Relaxed structures from a DFT study of CHC adsorbed on Al/Sc-terminated Al3Sc(111) precovered with 13.8 N per nm²

They can include metastable forms and reference structures, such as a clean host or a free molecule. Learned potentials proposed many of the starting structures, and made any amorphous part.

A slab (Al48C2HN16Sc16), relaxed in rev-vdW-DF2 with the first 32 atoms held:
83
Lattice="11.5808 0 0 -5.7904 10.0292 0 0 0 25" pbc="T T F"
Sc 0 0 6
Al 2.895 0 6
Sc 5.79 0 6
Al 8.686 0 6
Al -1.448 2.507 6
Al 1.448 2.507 6
Al 4.343 2.507 6
Al 7.238 2.507 6
Sc -2.895 5.015 6
Al 0 5.015 6
Sc 2.895 5.015 6
Al 5.79 5.015 6
Al -4.343 7.522 6
Al -1.448 7.522 6
Al 1.448 7.522 6
Al 4.343 7.522 6
Al 1.448 0.836 8.364
Al 4.343 0.836 8.364
Al 7.238 0.836 8.364
Al 10.133 0.836 8.364
Sc 0 3.343 8.364
Al 2.895 3.343 8.364
Sc 5.79 3.343 8.364
Al 8.686 3.343 8.364
Al -1.448 5.85 8.364
Al 1.448 5.85 8.364
Al 4.343 5.85 8.364
Al 7.238 5.85 8.364
Sc -2.895 8.358 8.364
Al 0 8.358 8.364
Sc 2.895 8.358 8.364
Al 5.79 8.358 8.364
Al 1.454 4.149 10.646
Sc 0.103 6.623 10.604
Al 2.935 6.713 10.641
Al -4.392 9.242 10.616
Al 5.861 1.645 10.692
Al -0.052 1.706 10.74
Al -1.457 4.206 10.67
Al 1.414 9.18 10.69
Al 4.271 9.231 10.744
Sc 2.908 1.626 10.836
Al 7.254 4.174 10.764
Sc 5.836 6.739 10.774
Al 4.362 4.165 10.945
Al -2.748 6.607 11.097
Al -1.304 9.095 11.092
Sc 8.775 1.639 11.572
N -0.466 1.939 12.726
N 3.866 9.472 12.71
N 4.171 4.268 12.85
Al 1.188 2.755 12.938
N 5.764 6.957 12.931
N 2.644 1.586 12.964
Al 4.043 7.634 13.013
N -2.798 6.604 13.083
N -1.37 9.136 13.085
Sc -5.701 9.969 13.134
Sc 2.416 5.4 13.199
Al 5.671 5.158 13.337
Al -1.126 7.323 13.275
Sc 5.918 0.403 13.514
Sc 8.695 4.615 13.534
Al -4.257 7.453 13.716
Al -2.858 9.973 13.661
N 8.25 1.926 13.764
Al 3.664 2.842 13.931
Al 8.652 0.09 14.159
N 0.242 6.47 14.162
Al 10.083 2.315 14.266
N -4.264 9.12 14.334
N 1.723 3.805 14.374
N 3.128 6.897 14.367
N 6.916 4.595 14.495
N 5.149 1.976 14.575
Al 6.742 2.816 14.579
Al 1.532 7.65 14.667
N -1.432 3.992 14.842
Al 0.163 4.736 14.756
N 1.352 9.399 14.752
C 10.363 0.669 15.383
C 4.598 9.649 16.026
H 4.642 8.717 16.561

A slab (Al48C2HN16Sc16), relaxed in rev-vdW-DF2 with the first 32 atoms held:
83
Lattice="11.5808 0 0 -5.7904 10.0292 0 0 0 25" pbc="T T F"
Sc 0 0 6
Al 2.895 0 6
Sc 5.79 0 6
Al 8.686 0 6
Al -1.448 2.507 6
Al 1.448 2.507 6
Al 4.343 2.507 6
Al 7.238 2.507 6
Sc -2.895 5.015 6
Al 0 5.015 6
Sc 2.895 5.015 6
Al 5.79 5.015 6
Al -4.343 7.522 6
Al -1.448 7.522 6
Al 1.448 7.522 6
Al 4.343 7.522 6
Al 1.448 0.836 8.364
Al 4.343 0.836 8.364
Al 7.238 0.836 8.364
Al 10.133 0.836 8.364
Sc 0 3.343 8.364
Al 2.895 3.343 8.364
Sc 5.79 3.343 8.364
Al 8.686 3.343 8.364
Al -1.448 5.85 8.364
Al 1.448 5.85 8.364
Al 4.343 5.85 8.364
Al 7.238 5.85 8.364
Sc -2.895 8.358 8.364
Al 0 8.358 8.364
Sc 2.895 8.358 8.364
Al 5.79 8.358 8.364
Al 1.446 4.131 10.642
Sc 0.106 6.627 10.597
Al 2.925 6.697 10.645
Al -4.411 9.217 10.619
Al -1.453 4.219 10.686
Al 7.287 4.153 10.688
Al 1.416 9.183 10.666
Al 4.289 9.231 10.743
Sc 2.874 1.607 10.776
Al -0.069 1.709 10.753
Al 5.791 1.657 10.75
Sc 5.835 6.705 10.836
Al 4.365 4.171 10.951
Al -2.737 6.612 11.094
Al -1.305 9.1 11.09
Sc 8.725 1.632 11.504
N -0.463 1.932 12.71
N 3.882 9.466 12.714
N 2.646 1.554 12.936
N 4.176 4.292 12.855
Al 3.992 7.629 12.937
Al 1.203 2.711 13.014
N 5.739 6.968 12.969
N -2.793 6.639 13.087
N -1.317 9.141 13.075
Sc 2.315 5.252 13.197
Sc -5.694 9.972 13.181
Al -1.097 7.333 13.279
Al 4.118 2.564 13.389
Sc 6.129 0.212 13.518
Sc 8.418 4.694 13.507
N 8.222 1.938 13.709
Al -4.263 7.499 13.671
Al -2.78 9.98 13.702
Al 5.162 5.448 13.926
Al 10.022 2.467 14.134
Al 8.804 0.165 14.216
N 0.303 6.576 14.203
N 1.404 3.875 14.36
N 3.354 6.647 14.376
N -4.208 9.142 14.352
N 5.261 1.757 14.501
Al 6.715 2.799 14.552
N 6.662 4.601 14.56
Al -0.056 4.855 14.691
N -1.662 4.127 14.752
Al 1.768 7.531 14.763
N 1.613 9.287 14.817
C 10.405 0.734 15.328
C -0.156 0.643 16.01
H 0.726 0.586 16.621

A slab (Al48C2HN16Sc16), relaxed in rev-vdW-DF2 with the first 32 atoms held:
83
Lattice="11.5808 0 0 -5.7904 10.0292 0 0 0 25" pbc="T T F"
Sc 0 0 6
Al 2.895 0 6
Sc 5.79 0 6
Al 8.686 0 6
Al -1.448 2.507 6
Al 1.448 2.507 6
Al 4.343 2.507 6
Al 7.238 2.507 6
Sc -2.895 5.015 6
Al 0 5.015 6
Sc 2.895 5.015 6
Al 5.79 5.015 6
Al -4.343 7.522 6
Al -1.448 7.522 6
Al 1.448 7.522 6
Al 4.343 7.522 6
Al 1.448 0.836 8.364
Al 4.343 0.836 8.364
Al 7.238 0.836 8.364
Al 10.133 0.836 8.364
Sc 0 3.343 8.364
Al 2.895 3.343 8.364
Sc 5.79 3.343 8.364
Al 8.686 3.343 8.364
Al -1.448 5.85 8.364
Al 1.448 5.85 8.364
Al 4.343 5.85 8.364
Al 7.238 5.85 8.364
Sc -2.895 8.358 8.364
Al 0 8.358 8.364
Sc 2.895 8.358 8.364
Al 5.79 8.358 8.364
Al 5.804 1.622 10.613
Al -1.442 4.228 10.586
Al 7.212 4.309 10.631
Al 2.927 6.701 10.616
Al -4.354 9.249 10.553
Al 1.516 4.023 10.679
Sc 5.795 6.783 10.704
Al -1.317 9.061 10.716
Al 4.255 9.336 10.757
Sc 2.993 1.527 10.909
Al 4.336 4.116 10.859
Sc 0.123 6.553 10.902
Al -0.026 1.759 11.008
Sc 8.603 1.887 11.013
Al -2.844 6.742 10.996
Al 1.4 9.224 11.12
N 4.147 9.386 12.69
N 4.323 4.13 12.806
N 5.806 6.921 12.836
Al 5.874 5.06 12.939
N -2.793 6.687 12.91
N -0.097 1.706 12.994
Sc 2.639 5.29 13.115
Al 4.15 7.611 13.112
N 1.356 9.385 13.12
Sc -5.451 9.688 13.124
Al 1.517 2.481 13.205
Sc -2.622 4.651 13.23
N 8.462 2.159 13.348
Al -1.262 7.529 13.347
Sc 5.39 0.451 13.425
N 2.988 1.315 13.407
N 0.25 6.405 13.397
Al 8.631 0.288 13.581
Al 1.437 7.728 13.845
Al 7.295 7.007 13.964
Al 3.946 2.838 14.085
Al 10.212 2.325 14.194
Al 7.024 2.976 14.342
N 7.132 4.823 14.253
N 2.981 6.953 14.291
N 1.864 3.852 14.368
Al 0.266 4.803 14.404
N -1.25 8.958 14.434
Al -2.877 9.702 14.401
N -4.368 8.741 14.569
N 5.511 2.105 14.656
N -1.299 4.055 14.663
C 9.793 0.771 15.418
C 3.543 9.79 15.953
H 3.24 8.877 16.436

A slab (Al48N16Sc16), relaxed in rev-vdW-DF2 with the first 32 atoms held:
80
Lattice="11.5808 0 0 -5.7904 10.0292 0 0 0 25" pbc="T T F"
Sc 0 0 6
Al 2.895 0 6
Sc 5.79 0 6
Al 8.686 0 6
Al -1.448 2.507 6
Al 1.448 2.507 6
Al 4.343 2.507 6
Al 7.238 2.507 6
Sc -2.895 5.015 6
Al 0 5.015 6
Sc 2.895 5.015 6
Al 5.79 5.015 6
Al -4.343 7.522 6
Al -1.448 7.522 6
Al 1.448 7.522 6
Al 4.343 7.522 6
Al 1.448 0.836 8.364
Al 4.343 0.836 8.364
Al 7.238 0.836 8.364
Al 10.133 0.836 8.364
Sc 0 3.343 8.364
Al 2.895 3.343 8.364
Sc 5.79 3.343 8.364
Al 8.686 3.343 8.364
Al -1.448 5.85 8.364
Al 1.448 5.85 8.364
Al 4.343 5.85 8.364
Al 7.238 5.85 8.364
Sc -2.895 8.358 8.364
Al 0 8.358 8.364
Sc 2.895 8.358 8.364
Al 5.79 8.358 8.364
Al 1.446 4.137 10.621
Sc 0.103 6.626 10.607
Al 2.931 6.709 10.621
Al -4.418 9.236 10.635
Al 5.858 1.608 10.733
Al -0.089 1.684 10.701
Al -1.435 4.212 10.693
Al 7.327 4.152 10.732
Al 1.426 9.166 10.696
Al 4.287 9.265 10.704
Sc 2.889 1.62 10.828
Sc 5.833 6.717 10.83
Al 4.446 4.12 11.079
Al -2.724 6.577 11.187
Al -1.268 9.1 11.186
Sc 8.776 1.622 11.772
N -0.598 2.002 12.676
N 3.765 9.545 12.679
N 2.561 1.563 12.929
Al 1.103 2.742 12.886
N 4.146 4.293 12.937
N 5.719 7.026 12.929
Al 3.97 7.702 12.888
Sc 2.319 5.348 13.101
N -2.779 6.601 13.179
N -1.315 9.133 13.179
Sc 11.563 0.014 13.256
Al -1.072 7.303 13.354
Sc 6.02 0.337 13.709
Sc 8.505 4.647 13.713
Al -4.28 7.495 13.685
Al -2.837 9.992 13.69
N 8.079 2.02 13.802
Al 3.554 2.823 13.921
Al 5.124 5.538 13.922
N 0.375 6.47 14.2
N 1.664 3.767 14.334
N 3.36 6.705 14.334
N -4.284 9.162 14.321
Al 8.8 0.191 14.37
Al 10.025 2.315 14.371
Al 6.492 2.935 14.53
N 5.014 1.905 14.588
N 6.645 4.729 14.592
Al 0.14 4.728 14.767
Al 1.766 7.545 14.768
N -1.486 4.038 14.866
N 1.552 9.297 14.865
